Relaxed structures: AlZn on amorphous HfO2

The learned potential PET-MAD made the oxide and the electrode by melting and quenching. DFT then relaxed the atoms toward forces of 0.1 eV/Å.

A periodic stack of oxide and electrode (Al38Hf42O84Zn38), relaxed in r2SCAN:
202
Lattice="10.5 0 0 0 10.5 0 0 0 26.7135" pbc="T T T"
O 8.598 3.264 0.207
Hf 3.642 5.893 0.164
Hf 5.137 0.336 0.354
O 0.969 2.384 0.919
O 6.664 9.391 0.867
Hf 6.601 7.244 0.987
O 10.31 7.939 1.137
O 8.723 0.941 1.534
O 0.334 4.887 1.589
O 5.268 5.863 1.56
O 3.104 4.497 1.667
O 2.903 7.066 1.716
O 4.274 9.691 1.805
O 1.513 10.045 1.78
Hf 10.016 9.828 1.925
O 5.708 1.342 2.1
O 8.188 6.634 2.27
Hf 1.644 3.472 2.541
Hf 10.165 6.466 2.543
Hf 2.785 8.855 2.82
O 6.142 7.868 2.924
Hf 6.402 9.851 2.94
Hf 3.994 5.715 3.141
O 8.463 9.095 3.14
Hf 8.751 2.051 3.267
O 2.551 1.885 3.461
Hf 4.562 1.918 3.624
O 0.899 7.744 3.556
O 10.154 0.448 3.671
O 10.458 3.221 3.659
O 4.925 3.955 3.728
O 7.457 0.808 4.102
O 7.68 3.557 4.102
O 4.826 0.001 4.221
O 2.309 4.807 4.187
Hf 7.705 7.327 4.238
O 3.748 7.446 4.193
O 9.354 5.852 4.357
O 2.028 9.819 4.641
Hf 1.087 1.167 5.034
O 6.078 6.192 4.982
O 6.858 9.074 5.141
Hf 8.728 10.226 5.349
Hf 6.096 4.089 5.418
Hf 9.356 4.067 5.374
O 9.362 8.263 5.387
O 9.512 1.938 5.471
O 5.391 2.14 5.517
Hf 0.908 8.344 5.513
Hf 5.656 0.09 6.118
O 2.079 2.54 6.051
Hf 4.466 7.196 6.104
Hf 2.269 4.472 6.224
O 2.275 6.901 6.322
O 4.332 4.928 6.438
O 0.208 10.238 6.363
O 7.775 4.465 6.536
O 4.33 9.102 6.474
O 0.289 4.603 6.667
O 7.574 0.363 6.884
Al 1.673 7.224 8.132
Zn 9.263 7.26 8.175
Al 0.381 9.594 8.2
Al 4.822 5.01 8.336
Al 7.676 5.032 8.322
Zn 3.506 9.523 8.342
Zn 6.61 7.304 8.387
Al 10.433 5.02 8.486
Al 7.538 0.87 8.63
Zn 4.808 1.055 8.697
Zn 6.208 3.052 9.172
Zn 2.355 5.06 9.201
Zn 4.125 7.282 9.296
Zn 8.864 3.046 9.422
Zn 2.2 0.802 9.559
Zn 5.866 9.394 9.614
Zn 3.556 2.957 9.67
Al 8.499 9.083 9.687
Zn 9.942 0.803 9.825
Zn 0.934 3.011 9.95
Al 2.103 8.756 10.429
Zn 10.389 7.371 10.494
Zn 6.161 6.853 10.871
Zn 4.125 5.188 11.041
Al 5.63 1.036 11.154
Zn 9.654 4.855 11.178
Zn 1.738 6.026 11.593
Al 7.467 3.042 11.664
Zn 0.983 1.184 11.948
Al 8.35 7.016 12.089
Zn 3.937 7.688 12.083
Al 9.556 9.776 12.178
Al 4.22 2.927 12.324
Al 6.22 9.087 12.404
Al 3.394 10.376 12.38
Al 0.916 3.702 12.798
Al 6.137 5.045 12.786
Zn 7.574 0.752 12.916
Zn 0.276 7.561 13.199
Zn 3.061 5.204 13.605
Al 8.982 4.706 13.743
Zn 1.028 9.893 14.028
Al 9.782 1.619 14.073
Al 2.444 1.775 14.166
Al 5.214 0.872 14.253
Zn 5.371 7.259 14.377
Al 2.744 7.888 14.374
Zn 7.2 2.781 14.484
Al 8.529 7.355 14.852
Zn 6.822 9.276 14.944
Al 4.602 3.557 14.967
Al 6.775 5.201 15.372
Al 0.68 4.037 15.48
Zn 0.547 7.099 15.808
Al 9.477 9.837 15.913
Al 2.81 5.697 16.19
Zn 7.299 0.843 16.294
Zn 0.785 1.471 16.44
Al 2.402 9.755 16.389
Zn 9.132 5.382 16.627
Al 3.424 1.726 16.722
Zn 4.99 10.222 16.804
Zn 4.518 7.663 16.972
Zn 7.701 3.314 17.169
Al 5.018 4.705 17.538
Zn 6.935 6.558 17.557
Zn 5.647 2.11 17.761
Zn 10.09 3.33 17.877
Al 2.142 3.694 17.898
Al 9.265 7.884 17.894
Al 1.903 7.78 18.11
Al 8.98 0.985 18.196
Al 6.574 8.916 18.243
Zn 0.488 9.939 18.177
Al 0.278 5.781 18.6
Al 3.692 6.289 19.331
O 5.428 1.799 19.838
O 8.336 0.639 19.898
Hf 4.164 3.345 19.956
O 6.254 9.147 20.031
O 0.115 5.47 20.413
Hf 1.206 3.686 20.635
O 2.932 5.059 20.646
O 7.398 6.6 20.686
O 4.615 7.04 20.717
Hf 6.496 0.516 20.801
Hf 10.09 0.247 20.895
O 10.395 2.23 21.182
O 2.84 2.37 21.2
O 1.537 10.25 21.363
O 5.297 4.314 21.506
Hf 9.122 6.217 21.513
O 9.818 8.701 21.601
Hf 6.276 7.867 21.658
O 8.629 4.316 22.149
O 7.221 1.819 22.191
O 4.923 0.559 22.31
Hf 3.982 5.819 22.262
Hf 1.272 8.431 22.374
Hf 2.974 0.738 22.455
O 7.049 9.692 22.53
O 2.201 6.68 22.643
Hf 6.761 3.688 22.657
O 0.95 3.863 22.764
O 9.607 0.569 22.885
O 7.893 7.295 23.093
O 2.98 9.261 23.149
Hf 9.781 2.676 23.211
O 10.276 6.519 23.201
O 4.968 7.346 23.283
Hf 8.867 9.16 23.575
O 3.355 4.609 23.742
Hf 6.388 0.829 23.958
O 0.445 8.988 24.048
O 5.388 2.699 24.052
Hf 1.323 5.386 24.079
O 6.96 4.948 24.202
O 2.467 1.502 24.25
O 7.956 2.516 24.409
O 9.806 4.347 24.589
Hf 8.671 6.173 24.728
Hf 3.918 8.43 24.784
O 7.946 10.399 24.89
Hf 3.633 3.084 25.053
O 5.065 10.11 25.075
O 10.475 1.995 25.279
O 9.03 8.054 25.334
O 2.473 6.939 25.378
O 1.994 4.196 25.781
O 0.119 6.117 25.841
Hf 6.839 3.824 25.873
O 2.328 9.456 25.901
Hf 0.574 8.153 25.97
Hf 1.6 0.831 26.247
Hf 8.703 1.245 26.2
O 6.534 1.638 26.218
O 4.856 4.252 26.206
O 4.964 7.381 26.246
O 7.551 5.786 26.448
Hf 0.021 3.933 26.502
O 3.514 1.571 26.62
O 10.267 10.246 26.552

A periodic stack of oxide and electrode (Al38Hf42O84Zn38), relaxed in r2SCAN:
202
Lattice="10.5 0 0 0 10.5 0 0 0 26.2388" pbc="T T T"
O 0.8 0.951 0.026
O 6.814 8.883 0.057
Hf 7.634 0.214 0.33
Hf 5.446 3.214 0.264
O 9.397 8.047 0.356
O 4.646 1.294 0.513
O 7.206 2.134 0.744
O 1.078 5.796 0.964
Hf 2.511 7.505 0.972
O 3.87 9.087 1.002
O 3.858 3.469 1.539
O 9.269 10.489 1.565
O 6.944 6.788 1.736
Hf 5.585 8.356 1.688
O 2.355 0.911 1.832
O 9.544 3.2 1.827
Hf 0.319 1.406 1.931
O 4.161 6.644 1.876
O 6.137 4.176 2.014
O 6.499 10.153 2.093
O 1.441 8.512 2.316
Hf 9.921 8.487 2.342
Hf 4.117 1.573 2.521
Hf 0.196 4.814 2.539
O 9.431 6.43 2.625
Hf 7.611 2.963 2.732
Hf 4.275 4.905 2.904
O 1.07 2.943 3.154
O 2.24 5.28 3.332
O 6.056 1.732 3.472
O 8.279 8.58 3.474
O 0.365 0.189 3.63
Hf 7.532 6.561 3.68
O 5.863 8.161 3.815
O 3.748 0.049 3.886
O 8.531 1.511 3.972
O 8.151 4.49 3.992
Hf 7.2 10.39 4.008
O 3.759 2.977 4.077
O 5.578 5.5 4.394
O 0.369 8.061 4.462
Hf 1.942 9.722 4.518
O 0.241 5.04 4.684
O 3.069 7.929 4.675
Hf 1.866 3.411 4.899
Hf 1.684 6.497 5.044
Hf 9.942 0.978 5.395
O 2.086 1.463 5.402
O 8.511 6.678 5.512
Hf 4.811 8.546 5.495
O 5.835 10.351 5.482
O 8.596 9.941 5.578
Hf 4.218 1.225 5.658
O 2.95 5.049 5.835
O 10.319 2.942 5.904
Hf 8.985 4.686 5.978
Hf 9.639 8.27 6.17
O 0.65 9.882 6.176
Hf 5.047 4.929 6.318
O 3.413 9.857 6.344
O 4.543 2.975 6.64
O 7.067 4.367 6.606
O 0.701 6.908 6.733
O 5.22 7.057 6.728
Al 0.626 0.032 7.936
Al 10.232 2.517 7.858
Al 3.324 10.432 8.17
Al 8.368 0.64 8.288
Al 4.15 2.481 8.396
Al 7.117 4.488 8.502
Al 0.606 6.718 8.532
Al 5.665 6.98 8.563
Zn 5.839 0.534 8.77
Zn 9.687 4.665 8.897
Zn 8.315 6.741 8.996
Zn 9.591 8.852 8.968
Zn 1.864 4.424 9.165
Zn 4.678 4.763 9.345
Zn 7.101 8.964 9.422
Al 1.778 1.881 9.538
Zn 1.761 8.894 9.465
Al 3.084 6.712 9.604
Al 8.503 2.655 10.11
Al 4.555 9.041 10.075
Zn 5.89 2.64 10.282
Al 10.126 0.309 10.702
Zn 6.485 5.765 11.081
Al 9.333 7.913 11.347
Zn 2.329 0.167 11.444
Al 10.496 4.115 11.401
Zn 6.378 0.005 11.458
Zn 2.373 5.293 11.834
Al 2.015 8.023 11.854
Zn 2.126 2.721 12.202
Al 4.551 4.146 12.234
Zn 7.178 3.519 12.305
Zn 4.515 6.776 12.36
Zn 6.862 7.97 12.427
Al 4.424 1.466 12.616
Zn 9.285 2.023 12.564
Zn 8.454 5.676 12.596
Zn 4.266 9.37 12.706
Zn 0.342 6.309 12.778
Al 8.671 9.927 12.9
Zn 0.903 0.53 13.583
Zn 6.926 1.166 13.711
Al 0.203 8.535 14.181
Zn 2.812 7.638 14.297
Al 0.305 3.043 14.396
Al 5.661 3.239 14.624
Zn 8.294 3.63 14.681
Al 5.503 8.107 14.75
Zn 4.361 0.25 14.909
Al 2.965 2.688 14.903
Zn 1.685 5.239 14.896
Al 4.274 5.492 14.899
Al 9.64 5.971 15.092
Al 8.179 8.341 15.231
Al 9.068 0.782 15.287
Zn 7.004 5.86 15.353
Zn 1.976 9.423 15.846
Zn 0.772 1.187 16.453
Al 6.672 1.293 16.461
Al 3.815 7.624 16.851
Zn 10.117 9.328 16.93
Zn 5.362 9.595 16.973
Zn 3.27 0.77 17.161
Al 4.494 3.148 17.184
Zn 7.103 3.82 17.205
Al 9.458 2.836 17.34
Zn 0.3 5.165 17.365
Zn 2.837 5.323 17.363
Zn 5.395 5.612 17.558
Zn 9.163 7.014 17.564
Al 1.804 3.075 17.821
Al 1.379 7.63 17.902
Al 7.705 9.42 17.876
Al 1.236 10.251 18.64
Al 6.933 7.057 18.896
Al 3.584 9.123 19.032
O 9.346 2.443 19.177
O 7.601 10.325 19.435
Hf 8.714 4.782 19.506
O 1.888 2.628 19.604
Hf 3.764 1.787 19.882
O 5.636 2.461 19.903
Hf 7.598 1.741 20.062
O 4.509 8.052 20.224
O 4.322 10.432 20.202
O 0.725 0.25 20.359
O 5.158 5.305 20.405
O 7.741 6.346 20.415
O 2.253 5.748 20.585
Hf 6.068 9.451 20.581
O 10.366 4.391 20.673
Hf 0.241 2.326 20.773
O 7.594 3.71 20.822
O 10.04 7.459 21.115
Hf 3.88 6.497 21.29
Hf 5.648 3.81 21.533
O 9.051 1.467 21.605
O 6.639 0.685 21.651
Hf 0.421 9.223 21.657
O 3.863 2.55 21.793
Hf 0.698 5.904 21.757
O 2.001 7.961 22.031
Hf 8.195 7.216 22.213
O 6.493 8.511 22.319
O 1.122 2.366 22.58
O 4.136 4.82 22.688
O 9.155 9.136 22.678
O 9.26 5.55 22.81
O 6.64 5.616 23.023
Hf 7.755 1.214 23.255
O 6.68 2.933 23.312
O 1.661 5.03 23.296
O 4.308 7.344 23.269
Hf 2.834 3.265 23.439
O 0.908 9.941 23.548
O 9.129 2.656 24.038
Hf 8.097 4.382 23.968
Hf 2.505 8.176 24.016
O 0.484 7.25 24.079
Hf 5.012 5.614 24.342
O 8.046 7.725 24.348
Hf 5.816 8.805 24.306
Hf 0.405 1.65 24.435
O 2.633 1.519 24.542
O 6.599 0.184 24.581
O 3.951 9.552 24.585
Hf 9.879 8.851 24.68
O 9.109 0.282 24.938
O 4.195 3.85 25.021
O 1.014 3.477 25.127
Hf 0.779 5.433 25.181
O 2.76 6.55 25.319
O 6.667 4.776 25.526
O 9.201 5.373 25.506
O 5.636 7.116 25.524
O 1.679 8.925 25.827
Hf 2.862 0.245 26.093
Hf 7.743 6.746 26.118

A periodic stack of oxide and electrode (Al38Hf42O84Zn38), relaxed in r2SCAN:
202
Lattice="10.5 0 0 0 10.5 0 0 0 26.5186" pbc="T T T"
O 5.994 1.135 0.091
O 0.611 0.717 0.181
O 7.573 3.219 0.614
Hf 0.946 4.655 0.599
Hf 6.104 9.717 0.71
O 3.205 1.345 1.095
O 9.771 6.123 1.057
O 7.191 5.873 1.153
O 10.105 3.236 1.269
O 1.864 6.316 1.434
O 4.759 3.226 1.459
O 7.439 8.305 1.47
O 4.391 6.436 1.575
Hf 10.048 1.149 1.844
Hf 6.424 2.119 1.836
O 9.897 9.491 1.811
O 7.548 0.293 1.907
Hf 8.514 4.509 1.98
Hf 0.818 8.046 2.029
O 2.32 9.392 1.973
O 2.281 3.974 2.143
O 5.125 9.011 2.382
Hf 6.12 6.949 2.54
O 1.208 1.401 2.799
Hf 3.306 2.328 2.876
O 8.108 2.653 3.089
Hf 3.123 5.595 3.122
Hf 8.342 9.427 3.303
O 5.285 1.615 3.431
O 7.032 5.213 3.502
O 9.767 4.997 3.559
O 2.197 7.484 3.568
Hf 3.527 9.064 3.688
O 9.659 0.471 3.887
O 10.003 7.796 3.86
O 7.375 7.808 3.98
O 4.237 4.034 4.134
O 4.669 6.83 4.135
O 3.27 0.551 4.167
O 7.25 0.152 4.68
Hf 1.097 0.856 4.732
O 1.954 2.788 4.726
O 1.872 5.377 4.781
Hf 8.588 6.312 4.758
Hf 8.327 1.908 4.968
O 1.549 9.41 5.029
Hf 6.243 4.394 5.244
Hf 5.23 0.768 5.281
Hf 0.192 4.149 5.33
Hf 1.183 7.418 5.414
O 4.8 9.214 5.353
O 8.448 4.085 5.506
O 10.22 2.141 5.667
O 6.497 2.437 5.696
O 10.175 6.122 6.014
O 6.885 6.217 5.955
Hf 3.198 3.753 6.091
Hf 5.042 7.245 6.215
O 4.024 1.988 6.409
O 4.729 5.07 6.424
O 2.973 7.258 6.417
O 1.381 4.073 7.004
Zn 8.709 9.323 7.594
Zn 10.184 7.183 8.139
Zn 0.948 9.27 8.239
Zn 5.995 9.374 8.166
Al 2.579 7.18 8.261
Zn 4.391 1.156 8.613
Zn 7.712 7.268 8.624
Al 7.062 1.042 8.68
Al 1.481 4.768 8.682
Al 9.817 0.833 8.797
Zn 1.873 0.847 9.25
Zn 3.429 9.402 9.151
Zn 4.059 5.026 9.348
Al 5.096 7.311 9.34
Zn 8.35 3.039 9.402
Zn 9.503 5.214 9.509
Zn 2.98 2.915 9.856
Al 6.889 5.126 9.861
Zn 0.38 2.928 9.991
Zn 5.606 2.939 9.995
Al 8.143 9.536 10.215
Al 0.603 7.02 10.654
Zn 0.273 9.635 10.787
Zn 6.408 0.695 11.174
Zn 3.138 6.702 11.196
Zn 7.107 7.364 11.218
Zn 4.808 8.833 11.41
Al 9.386 1.41 11.55
Zn 2.699 10.486 11.619
Al 9.276 5.531 12.116
Al 3.437 4.002 12.254
Zn 9.164 8.291 12.477
Al 0.574 3.413 12.588
Zn 5.944 2.692 12.704
Zn 6.683 5.25 12.899
Al 1.419 5.976 13.233
Al 4.907 0.126 13.28
Al 2.822 8.406 13.311
Al 0.492 10.338 13.296
Al 7.798 0.553 13.457
Zn 8.431 3.377 13.494
Zn 4.351 6.159 13.58
Al 6.428 7.989 13.598
Al 2.686 1.693 13.846
Al 4.642 3.661 14.731
Al 8.681 6.218 14.717
Al 10.42 2.209 14.917
Al 0.595 7.889 14.889
Zn 1.95 4.015 15.064
Al 8.65 9.024 15.09
Zn 6.609 2.055 15.295
Zn 4.307 7.939 15.447
Zn 6.123 9.96 15.605
Al 3.439 10.316 15.702
Zn 0.46 10.37 15.891
Zn 8.499 3.631 16.067
Zn 6.807 7.477 16.271
Zn 2.032 6.164 16.54
Al 4.586 5.666 16.56
Zn 3.288 2.261 16.734
Al 0.325 4.074 17.234
Zn 1.828 8.637 17.182
Al 6.236 3.593 17.427
Zn 5.641 1.084 17.514
Al 9.702 1.618 17.467
Zn 8.517 5.587 17.554
Zn 7.959 10.239 17.572
Al 2.911 4.308 18.317
Al 0.255 6.642 18.337
Al 3.884 7.716 18.348
Al 3.18 10.491 18.433
Al 6.219 6.149 18.522
Al 10.491 9.76 18.501
Al 8.346 7.938 18.638
Al 5.835 9.485 18.887
Al 1.396 2.167 19.02
Hf 4.444 2.3 19.8
O 3.964 4.288 19.874
O 0.451 6.249 20.135
O 3.479 7.42 20.099
O 0.006 9.672 20.305
O 6.079 5.931 20.357
O 8.511 7.809 20.537
O 0.396 2.344 20.638
O 5.862 9.584 20.759
O 6.514 2.467 20.878
Hf 0.506 4.358 21.068
Hf 3.957 5.799 21.231
Hf 10.459 7.824 21.338
Hf 7.023 4.323 21.426
O 9.02 4.557 21.449
Hf 6.726 7.671 21.391
Hf 3.359 9.12 21.37
O 2.065 0.17 21.687
Hf 0.006 0.627 21.724
O 4.377 1.52 21.703
Hf 6.372 0.738 21.986
O 2.249 5.137 21.983
O 1.82 8.116 22.13
O 8.472 0.624 22.224
O 4.762 7.511 22.364
O 5.145 4.733 22.493
O 7.316 6.148 22.676
O 10.201 6.722 23.007
O 6.917 8.92 23.02
O 10.102 9.343 22.964
O 0.375 3.982 23.082
O 4.238 9.923 23.101
Hf 2.957 1.159 23.293
O 0.803 1.459 23.441
O 7.391 3.721 23.422
Hf 9.2 5.033 23.697
O 6.555 0.908 23.948
O 3.141 3.144 23.871
Hf 1.998 4.792 24.07
Hf 8.414 9.813 24.102
Hf 6.042 5.219 24.232
Hf 5.228 8.581 24.212
Hf 0.905 8.153 24.321
O 2.504 6.834 24.404
O 1.891 9.866 24.509
O 9.154 3.338 25.013
O 7.867 5.852 25.113
O 5.048 6.732 25.091
O 3.551 1.05 25.234
Hf 0.053 1.968 25.163
Hf 7.284 2.401 25.186
O 0.356 5.423 25.242
O 5.544 3.578 25.281
O 9.483 8.377 25.252
O 8.78 0.843 25.351
O 6.892 8.92 25.518
O 1.544 3.096 25.877
O 3.031 4.921 26.033
Hf 3.766 2.855 26.157
O 4.272 8.984 26.155
Hf 3.289 6.919 26.383
O 1.541 8.224 26.421
Hf 8.383 7.159 26.51
Hf 2.476 10.25 26.479

A periodic stack of oxide and electrode (Al38Hf42O84Zn38), relaxed in r2SCAN:
202
Lattice="10.5 0 0 0 10.5 0 0 0 26.1298" pbc="T T T"
O 9.561 0.428 0.026
O 9.061 8.394 0.024
O 4.788 0.554 0.212
Hf 5.574 4.556 0.165
Hf 3.198 7.248 0.27
Hf 3.206 2.043 0.389
O 1.275 1.426 0.726
Hf 7.358 7.282 0.657
O 9.09 6.07 1.032
O 7.208 10.361 1.033
O 8.934 2.979 1.094
O 1.436 6.567 1.314
O 3.148 9.017 1.389
O 3.983 5.754 1.519
O 5.553 7.883 1.543
Hf 7.19 1.971 1.631
O 5.347 3.009 1.606
O 0.663 9.541 1.688
O 6.739 5.489 1.773
Hf 5.078 9.887 1.812
O 2.874 3.466 1.882
Hf 9.186 9.695 1.966
O 3.405 0.993 2.345
Hf 8.88 4.624 2.374
O 0.327 3.93 2.546
O 8.034 8.102 2.499
Hf 2.09 5.205 2.629
O 8.684 0.889 2.854
Hf 2.095 10.082 3.017
O 5.875 0.994 3.055
Hf 5.297 6.084 3.12
O 7.541 3.291 3.152
Hf 4.253 2.697 3.315
O 4.369 9.536 3.744
O 1.047 1.075 3.953
O 3.373 6.34 4.003
O 5.455 4.338 4.141
O 9.737 9.262 4.071
O 8.598 5.7 4.153
Hf 0.758 2.982 4.336
O 2.737 3.75 4.34
O 0.884 5.422 4.338
O 5.964 7.359 4.502
Hf 7.988 7.881 4.469
O 2.046 8.903 4.715
Hf 8.94 0.665 4.862
O 9.387 2.719 4.903
Hf 5.648 0.271 5.048
O 7.402 9.714 4.992
O 4.307 1.794 5.193
Hf 7.221 3.586 5.186
Hf 3.957 8.171 5.273
O 7.172 1.628 5.516
Hf 9.97 5.621 5.847
Hf 2.557 5.295 5.856
O 9.248 7.525 6.01
Hf 0.481 8.665 6.013
O 0.836 3.987 6.31
O 4.886 9.482 6.323
O 10.052 -0.001 6.443
O 1.162 6.761 6.361
O 8.337 4.595 6.502
O 3.953 6.621 6.578
Al 3.819 2.567 6.802
Zn 5.733 3.632 7.835
Al 1.352 3.423 7.986
Al 0.075 0.367 8.149
Zn 2.514 0.878 8.133
Al 8.028 4.438 8.285
Al 3.974 7.046 8.363
Zn 1.964 8.78 8.449
Zn 8.224 6.859 9.144
Zn 1.861 6.077 9.187
Zn 4.134 9.701 9.219
Zn 4.674 1.782 9.287
Zn 9.749 2.664 9.251
Al 3.728 4.331 9.298
Zn 10.12 5.341 9.31
Zn 5.962 5.745 9.252
Zn 6.055 8.169 9.354
Zn 10.14 8.441 9.364
Zn 7.204 2.377 9.687
Zn 8.91 0.411 10.046
Zn 6.359 0.07 10.059
Al 2.09 2.327 10.342
Zn 1.709 10.336 10.487
Zn 7.953 8.715 10.842
Al 1.783 7.797 11.22
Zn 8.984 4.083 11.291
Al 6.311 4.294 11.357
Al 1.255 4.609 11.49
Al 4.006 0.492 11.728
Zn 10.369 1.904 11.727
Al 3.735 5.87 11.742
Al 9.777 6.678 11.714
Zn 10.227 9.524 11.918
Zn 3.891 3.214 11.987
Zn 6.13 6.971 12.011
Al 6.186 1.81 12.792
Zn 6.093 9.645 12.779
Zn 8.449 0.38 13.147
Al 3.896 8.276 13.058
Zn 1.954 10.077 13.158
Al 7.951 5.272 13.364
Zn 8.102 8.061 13.412
Al 1.504 6.697 13.818
Al 5.418 4.385 13.921
Al 0.039 4.14 14.022
Al 2.998 1.796 14.107
Zn 2.697 4.385 14.056
Zn 0.311 1.413 14.187
Zn 8.304 2.744 14.265
Al 10.409 8.984 14.452
Zn 9.581 6.446 15.078
Al 3.957 6.436 15.223
Al 5.474 8.964 15.314
Al 5.558 1.675 15.378
Zn 6.737 6.541 15.362
Al 2.582 8.858 15.589
Zn 8.126 8.771 16.028
Al 9.261 0.587 16.128
Al 5.768 4.318 16.544
Al 1.348 0.707 16.721
Zn 7.602 2.531 16.738
Al 3.427 2.715 16.665
Zn 1.817 6.653 17.02
Zn 6.858 0.299 17.203
Al 0.132 8.576 17.239
Al 4.138 0.064 17.257
Zn 10.208 5.289 17.371
Zn 3.705 5.289 17.615
Al 8.222 6.826 17.618
Al 10.002 2.68 17.672
Zn 1.683 3.882 18.009
Al 3.667 8.096 18.247
Al 7.806 4.362 18.299
Al 6.372 8.807 18.433
Al 5.845 6.224 18.497
Al 2.484 1.486 19.025
O -0.001 8.742 19.06
O 9.515 1.973 19.298
Hf 10.448 0.192 19.488
Hf 7.532 1.726 19.937
O 7.496 3.808 20.028
O 3.631 8.259 20.143
Hf 0.065 7.019 20.196
O 6.25 9.138 20.233
O 1.786 5.907 20.252
O 5.812 5.995 20.345
O 5.631 1.271 20.46
Hf 3.809 6.232 20.623
O 8.641 0.003 20.706
O 3.12 0.936 20.703
O 3.569 4.199 20.744
O 8.56 7.443 20.677
Hf 1.465 4.003 21.007
Hf 4.496 9.863 21.102
O 9.849 5.293 21.16
Hf 7.696 5.58 21.182
O 0.636 0.435 21.387
Hf 4.468 2.57 21.518
O 0.759 7.953 21.728
Hf 7.578 8.843 21.719
O 7.755 1.955 22.023
O 0.054 2.979 22.129
Hf 9.561 1.123 22.486
O 2.651 2.813 22.599
O 3.781 6.657 22.632
O 6.974 6.991 22.557
O 5.643 9.149 22.738
O 2.874 9.341 22.665
Hf 2.181 0.731 22.753
O 4.371 0.907 22.812
O 1.542 5.151 22.773
O 5.444 3.597 22.879
O 7.991 4.562 22.946
O 8.633 9.82 23.24
Hf 9.965 4.667 23.283
Hf 1.84 7.458 23.259
Hf 7.072 2.814 23.773
O 10.23 6.678 23.822
O 0.494 0.605 23.978
Hf 5.547 7.136 23.962
O 9.13 2.404 24.216
Hf 2.949 4.383 24.171
O 6.61 0.835 24.41
Hf 4.77 10.25 24.422
O 2.808 0.486 24.891
O 4.073 8.331 24.895
O 4.396 5.739 25.033
O 2.038 6.064 25.037
Hf 7.986 10.035 25.13
O 1.353 8.328 25.189
O 6.578 8.6 25.157
O 1.784 3.21 25.253
O 4.271 3.261 25.316
O 10.174 4.605 25.321
O 6.761 6.039 25.316
O 6.922 3.194 25.767
Hf 0.033 6.615 25.8
Hf 1.033 10.225 25.775
Hf 10.329 2.608 25.865
